Relaxed structures from a DFT study of MoH2Cp2 adsorbed on Mo(110) precovered with 11.4 O per nm²

They can include metastable forms and reference structures, such as a clean host or a free molecule. Learned potentials proposed many of the starting structures, and made any amorphous part.

A slab (C10H12Mo101O20), relaxed in rev-vdW-DF2 with the first 50 atoms held:
143
Lattice="13.6343 0 0 -4.5448 12.8545 0 0 0 27.5" pbc="T T F"
Mo 0 0 6
Mo 2.727 0 6
Mo 5.454 0 6
Mo 8.181 0 6
Mo 10.907 0 6
Mo -0.909 2.571 6
Mo 1.818 2.571 6
Mo 4.545 2.571 6
Mo 7.272 2.571 6
Mo 9.998 2.571 6
Mo -1.818 5.142 6
Mo 0.909 5.142 6
Mo 3.636 5.142 6
Mo 6.363 5.142 6
Mo 9.089 5.142 6
Mo -2.727 7.713 6
Mo 0 7.713 6
Mo 2.727 7.713 6
Mo 5.454 7.713 6
Mo 8.181 7.713 6
Mo -3.636 10.284 6
Mo -0.909 10.284 6
Mo 1.818 10.284 6
Mo 4.545 10.284 6
Mo 7.272 10.284 6
Mo 0.909 1.286 8.226
Mo 3.636 1.286 8.226
Mo 6.363 1.286 8.226
Mo 9.089 1.286 8.226
Mo 11.816 1.286 8.226
Mo 0 3.856 8.226
Mo 2.727 3.856 8.226
Mo 5.454 3.856 8.226
Mo 8.181 3.856 8.226
Mo 10.907 3.856 8.226
Mo -0.909 6.427 8.226
Mo 1.818 6.427 8.226
Mo 4.545 6.427 8.226
Mo 7.272 6.427 8.226
Mo 9.999 6.427 8.226
Mo -1.818 8.998 8.226
Mo 0.909 8.998 8.226
Mo 3.636 8.998 8.226
Mo 6.363 8.998 8.226
Mo 9.089 8.998 8.226
Mo -2.727 11.569 8.226
Mo 0 11.569 8.226
Mo 2.727 11.569 8.226
Mo 5.454 11.569 8.226
Mo 8.181 11.569 8.226
Mo 5.46 0.009 10.435
Mo -0.864 2.539 10.435
Mo 4.544 2.583 10.439
Mo 8.207 7.612 10.446
Mo 10.896 7.689 10.44
Mo 7.285 10.186 10.443
Mo 10 10.243 10.412
Mo 6.4 12.784 10.426
Mo 2.701 0.029 10.497
Mo 10.046 2.522 10.458
Mo 1.79 2.6 10.515
Mo 7.297 2.558 10.451
Mo -1.796 5.135 10.455
Mo 6.402 5.1 10.454
Mo 9.148 5.082 10.462
Mo 0.917 5.189 10.451
Mo 3.653 5.157 10.454
Mo 2.748 7.724 10.462
Mo 5.487 7.67 10.487
Mo -0.009 7.761 10.452
Mo 4.576 10.243 10.477
Mo -0.94 10.32 10.494
Mo 1.832 10.295 10.46
Mo -4.512 12.81 10.457
Mo 3.66 12.834 10.455
Mo 11.862 0.987 12.587
Mo 9.159 1.097 12.61
Mo 11.027 3.754 12.593
Mo -0.897 6.727 12.614
Mo 9.123 8.69 12.632
Mo 8.267 11.209 12.584
Mo 6.44 1.212 12.663
Mo 3.729 1.41 12.676
Mo 5.563 3.778 12.673
Mo 2.832 3.986 12.712
Mo 0.1 4.237 12.697
Mo 7.418 6.132 12.727
Mo 4.673 6.363 12.718
Mo 1.918 6.545 12.707
Mo 3.747 8.941 12.719
Mo 0.983 9.092 12.683
Mo 5.549 11.396 12.696
Mo 2.817 11.502 12.713
Mo 0.078 11.677 12.681
Mo 8.328 3.661 12.808
Mo 10.085 6.228 12.774
Mo 6.499 8.762 12.79
Mo -1.934 9.387 12.779
Mo -2.834 12.038 12.907
Mo 0.798 1.735 12.968
O 12.601 2.668 13.584
O 9.97 10.296 13.602
O 13.51 0.015 13.679
O -0.618 8.373 13.817
O 10.463 0.225 13.86
O 7.764 0.301 13.868
O 5.003 0.437 13.88
O 2.266 0.797 13.948
O 6.826 2.792 13.879
O 4.121 3.024 13.895
O 5.947 5.348 13.914
O 3.207 5.603 13.919
O 0.355 5.83 13.898
O 5.013 7.986 13.947
O 2.27 8.168 13.907
O 6.834 10.458 13.882
O 4.124 10.564 13.914
O 1.354 10.712 13.891
O -1.383 11.057 13.9
O 1.397 3.342 13.989
H 10.129 7.85 14.069
H 7.045 7.278 14.286
C 9.974 3.495 14.739
C 10.841 4.703 14.685
H 10.374 2.494 14.928
H 11.892 4.608 14.98
Mo 8.614 7.467 15.012
C 8.738 3.885 15.345
C 10.111 5.777 15.436
H 8.546 10.532 15.469
H 7.976 3.184 15.673
C 8.839 5.211 15.851
H 6.252 9.202 15.962
C 8.46 9.6 16.011
H 10.764 6.347 16.103
C 7.244 8.915 16.303
C 9.528 8.903 16.647
H -3.054 9.181 16.61
H 8.274 5.459 16.745
C 7.554 7.794 17.115
C 8.967 7.791 17.328
H 6.838 7.07 17.495
H 9.52 7.054 17.906

A slab (C10H12Mo101O20), relaxed in rev-vdW-DF2 with the first 50 atoms held:
143
Lattice="13.6343 0 0 -4.5448 12.8545 0 0 0 27.5" pbc="T T F"
Mo 0 0 6
Mo 2.727 0 6
Mo 5.454 0 6
Mo 8.181 0 6
Mo 10.907 0 6
Mo -0.909 2.571 6
Mo 1.818 2.571 6
Mo 4.545 2.571 6
Mo 7.272 2.571 6
Mo 9.998 2.571 6
Mo -1.818 5.142 6
Mo 0.909 5.142 6
Mo 3.636 5.142 6
Mo 6.363 5.142 6
Mo 9.089 5.142 6
Mo -2.727 7.713 6
Mo 0 7.713 6
Mo 2.727 7.713 6
Mo 5.454 7.713 6
Mo 8.181 7.713 6
Mo -3.636 10.284 6
Mo -0.909 10.284 6
Mo 1.818 10.284 6
Mo 4.545 10.284 6
Mo 7.272 10.284 6
Mo 0.909 1.286 8.226
Mo 3.636 1.286 8.226
Mo 6.363 1.286 8.226
Mo 9.089 1.286 8.226
Mo 11.816 1.286 8.226
Mo 0 3.856 8.226
Mo 2.727 3.856 8.226
Mo 5.454 3.856 8.226
Mo 8.181 3.856 8.226
Mo 10.907 3.856 8.226
Mo -0.909 6.427 8.226
Mo 1.818 6.427 8.226
Mo 4.545 6.427 8.226
Mo 7.272 6.427 8.226
Mo 9.999 6.427 8.226
Mo -1.818 8.998 8.226
Mo 0.909 8.998 8.226
Mo 3.636 8.998 8.226
Mo 6.363 8.998 8.226
Mo 9.089 8.998 8.226
Mo -2.727 11.569 8.226
Mo 0 11.569 8.226
Mo 2.727 11.569 8.226
Mo 5.454 11.569 8.226
Mo 8.181 11.569 8.226
Mo 5.487 0.003 10.441
Mo 4.545 2.55 10.449
Mo -1.806 5.124 10.424
Mo 0.911 5.136 10.449
Mo 3.632 5.124 10.448
Mo 6.364 5.123 10.428
Mo 9.099 5.145 10.45
Mo 0.021 7.706 10.436
Mo 2.758 7.693 10.438
Mo -0.887 10.283 10.426
Mo 1.85 10.272 10.45
Mo -0.893 2.557 10.454
Mo 1.819 2.564 10.464
Mo 7.288 2.559 10.455
Mo 10.02 2.564 10.467
Mo -2.719 7.693 10.484
Mo 5.51 7.685 10.477
Mo 8.235 7.685 10.515
Mo 4.605 10.249 10.475
Mo 7.335 10.233 10.511
Mo -3.598 10.256 10.502
Mo -4.517 12.834 10.467
Mo -1.799 12.848 10.456
Mo 3.672 12.837 10.458
Mo 6.402 12.83 10.466
Mo 8.174 3.704 12.633
Mo 10.87 3.774 12.638
Mo -0.926 6.422 12.644
Mo 1.079 9.021 12.596
Mo 0.982 1.24 12.708
Mo 3.709 1.233 12.703
Mo 6.439 1.193 12.704
Mo 9.166 1.171 12.706
Mo 11.898 1.209 12.701
Mo 5.469 3.738 12.664
Mo -0.006 3.825 12.694
Mo 2.762 3.807 12.695
Mo 7.303 6.239 12.692
Mo 4.594 6.329 12.655
Mo 10.061 6.328 12.7
Mo 1.837 6.415 12.691
Mo -1.665 8.944 12.722
Mo 3.777 8.923 12.679
Mo -2.582 11.545 12.7
Mo 2.869 11.517 12.702
Mo 5.585 11.47 12.705
Mo 8.318 11.495 12.719
Mo 0.135 11.558 12.659
Mo 6.584 8.858 12.822
Mo 9.422 8.947 12.95
O 5.85 5.347 13.847
O 0.42 5.506 13.825
O 1.439 10.595 13.842
O -1.194 10.651 13.85
O 2.303 0.328 13.9
O 5.038 0.307 13.89
O 7.764 0.276 13.907
O 10.486 0.26 13.882
O 13.199 0.305 13.89
O 6.803 2.843 13.877
O 1.326 2.902 13.867
O 4.068 2.868 13.891
O 9.499 2.873 13.863
O 12.191 2.925 13.859
O 3.157 5.473 13.859
O 5.045 7.984 13.858
O 2.267 8.058 13.852
O 4.176 10.551 13.88
O 6.883 10.562 13.912
O 9.658 10.673 13.965
H 8.375 5.582 14.111
H 8.003 8.804 14.309
C -2.011 6.258 14.626
C -1.319 7.588 14.61
C -2.42 8.581 14.844
H -1.471 5.396 15.027
Mo 8.175 7.209 15.003
H -0.373 7.701 15.155
C 10.299 6.452 15.311
H -2.148 9.547 15.269
H 5.221 6.443 15.646
C 10.164 7.866 15.621
H 10.088 5.645 16.018
H 5.911 9.008 16.09
C 6.114 6.779 16.155
C 6.471 8.131 16.406
H 10.083 8.226 16.649
H 7.129 4.851 16.671
C 7.116 5.938 16.716
C 7.684 8.134 17.144
C 8.081 6.778 17.335
H 8.212 9.02 17.486
H 8.977 6.445 17.855

A slab (C10H12Mo101O20), relaxed in rev-vdW-DF2 with the first 50 atoms held:
143
Lattice="13.6343 0 0 -4.5448 12.8545 0 0 0 27.5" pbc="T T F"
Mo 0 0 6
Mo 2.727 0 6
Mo 5.454 0 6
Mo 8.181 0 6
Mo 10.907 0 6
Mo -0.909 2.571 6
Mo 1.818 2.571 6
Mo 4.545 2.571 6
Mo 7.272 2.571 6
Mo 9.998 2.571 6
Mo -1.818 5.142 6
Mo 0.909 5.142 6
Mo 3.636 5.142 6
Mo 6.363 5.142 6
Mo 9.089 5.142 6
Mo -2.727 7.713 6
Mo 0 7.713 6
Mo 2.727 7.713 6
Mo 5.454 7.713 6
Mo 8.181 7.713 6
Mo -3.636 10.284 6
Mo -0.909 10.284 6
Mo 1.818 10.284 6
Mo 4.545 10.284 6
Mo 7.272 10.284 6
Mo 0.909 1.286 8.226
Mo 3.636 1.286 8.226
Mo 6.363 1.286 8.226
Mo 9.089 1.286 8.226
Mo 11.816 1.286 8.226
Mo 0 3.856 8.226
Mo 2.727 3.856 8.226
Mo 5.454 3.856 8.226
Mo 8.181 3.856 8.226
Mo 10.907 3.856 8.226
Mo -0.909 6.427 8.226
Mo 1.818 6.427 8.226
Mo 4.545 6.427 8.226
Mo 7.272 6.427 8.226
Mo 9.999 6.427 8.226
Mo -1.818 8.998 8.226
Mo 0.909 8.998 8.226
Mo 3.636 8.998 8.226
Mo 6.363 8.998 8.226
Mo 9.089 8.998 8.226
Mo -2.727 11.569 8.226
Mo 0 11.569 8.226
Mo 2.727 11.569 8.226
Mo 5.454 11.569 8.226
Mo 8.181 11.569 8.226
Mo 2.743 0.032 10.427
Mo 7.28 2.548 10.435
Mo -0.891 2.557 10.429
Mo 4.543 2.573 10.44
Mo 0.92 5.172 10.44
Mo 8.205 7.633 10.443
Mo -0.004 7.743 10.446
Mo 4.587 10.24 10.444
Mo -3.595 10.268 10.446
Mo 0.932 12.845 10.438
Mo 6.387 12.801 10.444
Mo 10.025 2.541 10.457
Mo 1.794 2.584 10.506
Mo 3.653 5.147 10.45
Mo 6.398 5.096 10.457
Mo 9.129 5.081 10.482
Mo -1.823 5.154 10.478
Mo 2.757 7.718 10.463
Mo 5.499 7.675 10.475
Mo 10.899 7.695 10.469
Mo 7.313 10.225 10.456
Mo -0.921 10.294 10.493
Mo 1.831 10.29 10.451
Mo -4.524 12.843 10.497
Mo 3.653 12.831 10.451
Mo 9.113 1.137 12.636
Mo -0.853 6.626 12.583
Mo 9.123 8.752 12.572
Mo 3.719 8.924 12.64
Mo 5.537 11.416 12.627
Mo 8.367 11.38 12.643
Mo 11.759 1.01 12.669
Mo 6.421 1.188 12.666
Mo 3.726 1.334 12.662
Mo 11.054 3.718 12.66
Mo 5.533 3.755 12.679
Mo 2.831 3.912 12.696
Mo 0.137 4.133 12.681
Mo 7.336 6.222 12.698
Mo 4.633 6.347 12.697
Mo 1.895 6.482 12.694
Mo 0.981 9.04 12.677
Mo 2.865 11.457 12.719
Mo 0.116 11.61 12.694
Mo -2.536 11.83 12.653
Mo 8.263 3.632 12.792
Mo 6.437 8.886 12.8
Mo 9.944 6.14 12.882
Mo -1.959 9.289 12.945
Mo 0.759 1.512 13.03
O 12.697 2.605 13.518
O 9.928 10.379 13.63
O -0.54 8.258 13.82
O 7.741 0.232 13.874
O 10.366 0.182 13.858
O 13.138 0.152 13.899
O 5.002 0.374 13.883
O 2.227 0.566 13.888
O 6.755 2.767 13.899
O 4.096 2.956 13.891
O 1.414 3.173 13.948
O 5.891 5.358 13.889
O 3.188 5.548 13.898
O 0.375 5.723 13.894
O 4.986 8.03 13.905
O 2.3 8.132 13.866
O 6.792 10.579 13.88
O 1.44 10.653 13.887
O 10.427 7.866 13.964
H 7.941 8.841 14.039
O -1.279 10.91 13.973
H 7.317 6.632 14.732
C 10.855 4.857 14.84
C 10.685 3.428 14.922
C 9.28 3.117 15.025
C 9.508 5.461 15.028
C 8.562 4.331 15.064
Mo 8.657 7.617 15.075
H -1.863 5.352 15.166
H 8.884 2.142 15.311
H 11.468 2.759 15.27
H 7.525 4.432 15.377
H 8.124 10.529 15.836
H 9.616 6.096 15.966
H 6.087 8.747 16.078
C 8.187 9.553 16.308
C 7.11 8.602 16.416
C 9.339 8.985 16.9
H -3.303 9.435 16.916
C 7.616 7.447 17.095
H 7.042 6.569 17.379
C 9 7.696 17.394
H 9.671 7.029 17.932

A slab (C10H12Mo101O20), relaxed in rev-vdW-DF2 with the first 50 atoms held:
143
Lattice="13.6343 0 0 -4.5448 12.8545 0 0 0 27.5" pbc="T T F"
Mo 0 0 6
Mo 2.727 0 6
Mo 5.454 0 6
Mo 8.181 0 6
Mo 10.907 0 6
Mo -0.909 2.571 6
Mo 1.818 2.571 6
Mo 4.545 2.571 6
Mo 7.272 2.571 6
Mo 9.998 2.571 6
Mo -1.818 5.142 6
Mo 0.909 5.142 6
Mo 3.636 5.142 6
Mo 6.363 5.142 6
Mo 9.089 5.142 6
Mo -2.727 7.713 6
Mo 0 7.713 6
Mo 2.727 7.713 6
Mo 5.454 7.713 6
Mo 8.181 7.713 6
Mo -3.636 10.284 6
Mo -0.909 10.284 6
Mo 1.818 10.284 6
Mo 4.545 10.284 6
Mo 7.272 10.284 6
Mo 0.909 1.286 8.226
Mo 3.636 1.286 8.226
Mo 6.363 1.286 8.226
Mo 9.089 1.286 8.226
Mo 11.816 1.286 8.226
Mo 0 3.856 8.226
Mo 2.727 3.856 8.226
Mo 5.454 3.856 8.226
Mo 8.181 3.856 8.226
Mo 10.907 3.856 8.226
Mo -0.909 6.427 8.226
Mo 1.818 6.427 8.226
Mo 4.545 6.427 8.226
Mo 7.272 6.427 8.226
Mo 9.999 6.427 8.226
Mo -1.818 8.998 8.226
Mo 0.909 8.998 8.226
Mo 3.636 8.998 8.226
Mo 6.363 8.998 8.226
Mo 9.089 8.998 8.226
Mo -2.727 11.569 8.226
Mo 0 11.569 8.226
Mo 2.727 11.569 8.226
Mo 5.454 11.569 8.226
Mo 8.181 11.569 8.226
Mo 10.03 2.482 10.437
Mo 4.538 2.59 10.448
Mo 3.646 5.167 10.444
Mo 8.204 7.638 10.446
Mo -2.69 7.714 10.448
Mo 0.01 7.778 10.45
Mo -3.618 10.269 10.436
Mo 1.815 10.287 10.448
Mo -4.522 12.803 10.439
Mo 3.655 12.823 10.445
Mo 2.7 0.046 10.454
Mo 5.447 0.01 10.457
Mo -0.847 2.524 10.507
Mo 7.279 2.546 10.466
Mo 1.829 2.598 10.478
Mo -1.754 5.102 10.452
Mo 6.377 5.123 10.46
Mo 9.138 5.07 10.461
Mo 0.895 5.174 10.542
Mo 2.714 7.734 10.454
Mo 5.467 7.683 10.454
Mo 4.55 10.248 10.465
Mo 7.301 10.197 10.463
Mo -0.908 10.324 10.493
Mo 6.392 12.76 10.457
Mo 6.469 1.325 12.635
Mo 11.016 3.414 12.616
Mo 10.107 6.13 12.591
Mo 1.835 6.515 12.641
Mo -0.909 6.68 12.634
Mo 3.714 9.016 12.64
Mo -0.004 11.668 12.576
Mo 11.956 0.859 12.681
Mo 9.207 1.119 12.713
Mo 3.725 1.374 12.741
Mo 8.303 3.725 12.73
Mo 5.551 3.867 12.699
Mo 2.823 3.95 12.662
Mo 7.357 6.267 12.714
Mo 4.582 6.444 12.714
Mo 9.149 8.626 12.654
Mo 6.461 8.848 12.722
Mo -1.886 9.205 12.678
Mo 8.306 11.207 12.654
Mo 5.559 11.408 12.727
Mo 2.776 11.601 12.678
Mo -2.735 11.816 12.683
Mo 0.836 1.689 12.797
Mo 0.947 9.146 12.889
Mo -0.132 4.236 13.011
O 11.687 5.097 13.646
O 0.121 0.011 13.671
O -3.575 10.174 13.688
O 12.584 2.516 13.758
O 10.509 0.162 13.92
O 7.692 0.373 13.882
O 9.606 2.741 13.911
O 6.837 2.887 13.888
O 4.11 2.962 13.882
O 1.361 3.259 13.897
O 8.75 5.357 13.889
O 5.902 5.484 13.915
O 3.121 5.605 13.865
H -1.975 7.673 13.883
O 7.792 7.899 13.923
O 4.956 8.081 13.887
O 6.894 10.461 13.921
O 4.062 10.609 13.872
O 1.296 10.903 13.883
O -1.288 12.646 13.875
O 0.401 6.038 14.099
H -0.674 9.448 14.282
H 2.215 8.733 14.46
Mo -0.474 7.799 15.033
C 1.62 8.512 15.436
H 10.544 6.293 15.663
H 2.544 6.433 15.725
H -3.112 9.006 15.841
C 2.377 7.426 16.128
H 1.336 10.661 16.132
C -2.344 6.911 16.159
C -2.351 8.342 16.248
C 1.724 9.671 16.352
C -1.192 6.436 16.844
H -0.874 5.397 16.901
C -1.204 8.74 17
C 2.819 7.907 17.329
H -0.931 9.755 17.27
C -0.488 7.552 17.365
C 2.412 9.288 17.469
H 0.445 7.516 17.918
H 3.39 7.339 18.062
H 2.626 9.923 18.328

A slab (C10H12Mo101O20, net moment 0.7 μB), relaxed in rev-vdW-DF2 with the first 50 atoms held:
143
Lattice="13.6343 0 0 -4.5448 12.8545 0 0 0 27.5" pbc="T T F"
Mo 0 0 6
Mo 2.727 0 6
Mo 5.454 0 6
Mo 8.181 0 6
Mo 10.907 0 6
Mo -0.909 2.571 6
Mo 1.818 2.571 6
Mo 4.545 2.571 6
Mo 7.272 2.571 6
Mo 9.998 2.571 6
Mo -1.818 5.142 6
Mo 0.909 5.142 6
Mo 3.636 5.142 6
Mo 6.363 5.142 6
Mo 9.089 5.142 6
Mo -2.727 7.713 6
Mo 0 7.713 6
Mo 2.727 7.713 6
Mo 5.454 7.713 6
Mo 8.181 7.713 6
Mo -3.636 10.284 6
Mo -0.909 10.284 6
Mo 1.818 10.284 6
Mo 4.545 10.284 6
Mo 7.272 10.284 6
Mo 0.909 1.286 8.226
Mo 3.636 1.286 8.226
Mo 6.363 1.286 8.226
Mo 9.089 1.286 8.226
Mo 11.816 1.286 8.226
Mo 0 3.856 8.226
Mo 2.727 3.856 8.226
Mo 5.454 3.856 8.226
Mo 8.181 3.856 8.226
Mo 10.907 3.856 8.226
Mo -0.909 6.427 8.226
Mo 1.818 6.427 8.226
Mo 4.545 6.427 8.226
Mo 7.272 6.427 8.226
Mo 9.999 6.427 8.226
Mo -1.818 8.998 8.226
Mo 0.909 8.998 8.226
Mo 3.636 8.998 8.226
Mo 6.363 8.998 8.226
Mo 9.089 8.998 8.226
Mo -2.727 11.569 8.226
Mo 0 11.569 8.226
Mo 2.727 11.569 8.226
Mo 5.454 11.569 8.226
Mo 8.181 11.569 8.226
Mo 2.725 0.046 10.43
Mo 10.036 2.486 10.446
Mo 1.819 2.615 10.444
Mo -1.795 5.135 10.435
Mo -0.006 7.755 10.431
Mo -3.589 10.257 10.449
Mo -0.914 10.331 10.432
Mo -4.485 12.814 10.436
Mo 5.452 0.001 10.484
Mo 7.285 2.529 10.457
Mo -0.857 2.551 10.48
Mo 4.549 2.584 10.468
Mo 6.375 5.108 10.464
Mo 9.119 5.064 10.453
Mo 0.894 5.172 10.471
Mo 3.635 5.159 10.464
Mo 8.222 7.629 10.471
Mo -2.686 7.697 10.456
Mo 2.72 7.713 10.485
Mo 5.475 7.676 10.472
Mo 4.567 10.243 10.474
Mo 7.315 10.204 10.464
Mo 1.816 10.284 10.483
Mo 3.657 12.81 10.464
Mo 6.428 12.775 10.476
Mo 12.015 0.963 12.637
Mo 3.698 1.425 12.647
Mo 9.213 1.088 12.707
Mo 6.481 1.266 12.723
Mo 1.029 1.523 12.702
Mo 10.965 3.446 12.662
Mo 8.272 3.659 12.708
Mo 5.542 3.835 12.715
Mo 2.754 4.021 12.698
Mo -0.08 4.07 12.675
Mo 10.104 5.995 12.684
Mo 7.386 6.233 12.729
Mo 4.63 6.401 12.727
Mo 1.812 6.604 12.674
Mo -0.918 6.663 12.661
Mo 9.228 8.569 12.695
Mo 6.491 8.811 12.732
Mo 3.743 8.988 12.724
Mo -1.803 9.244 12.657
Mo 0.894 9.174 12.672
Mo 8.339 11.137 12.662
Mo 5.601 11.401 12.734
Mo 2.845 11.556 12.722
Mo 0.006 11.729 12.671
Mo -2.713 11.833 12.667
O -4.493 12.842 13.642
O -1.696 4.994 13.66
O -2.588 7.612 13.653
O -3.513 10.21 13.653
O 10.612 0.195 13.876
O 7.766 0.322 13.948
O 4.959 0.462 13.883
O 9.613 2.709 13.921
O 6.829 2.885 13.947
O 4.042 3.01 13.876
O 1.236 3.149 13.856
O 8.704 5.268 13.938
O 5.918 5.45 13.941
O 3.097 5.654 13.893
O 7.821 7.846 13.933
O 5.026 8.029 13.926
O 2.199 8.207 13.859
O 6.929 10.434 13.921
O 4.14 10.613 13.927
O 1.311 10.765 13.864
H 8.344 1.361 15.917
H 5.078 1.675 15.931
H 8.287 4.067 15.937
H 5.673 4.315 15.928
C 8.544 2 16.775
C 5.02 2.344 16.787
C 8.502 3.429 16.791
C 5.341 3.737 16.788
C 8.878 1.563 18.087
C 4.615 1.992 18.105
C 8.806 3.874 18.114
C 5.139 4.243 18.108
Mo 6.835 2.673 18.177
H 9.004 0.532 18.399
H 4.291 1.009 18.431
H 8.857 4.907 18.448
H 5.29 5.27 18.43
H 6.683 1.117 18.813
C 9.033 2.718 18.918
C 4.694 3.162 18.925
H 6.843 2.726 19.869
H 9.298 2.713 19.97
H 4.439 3.22 19.978
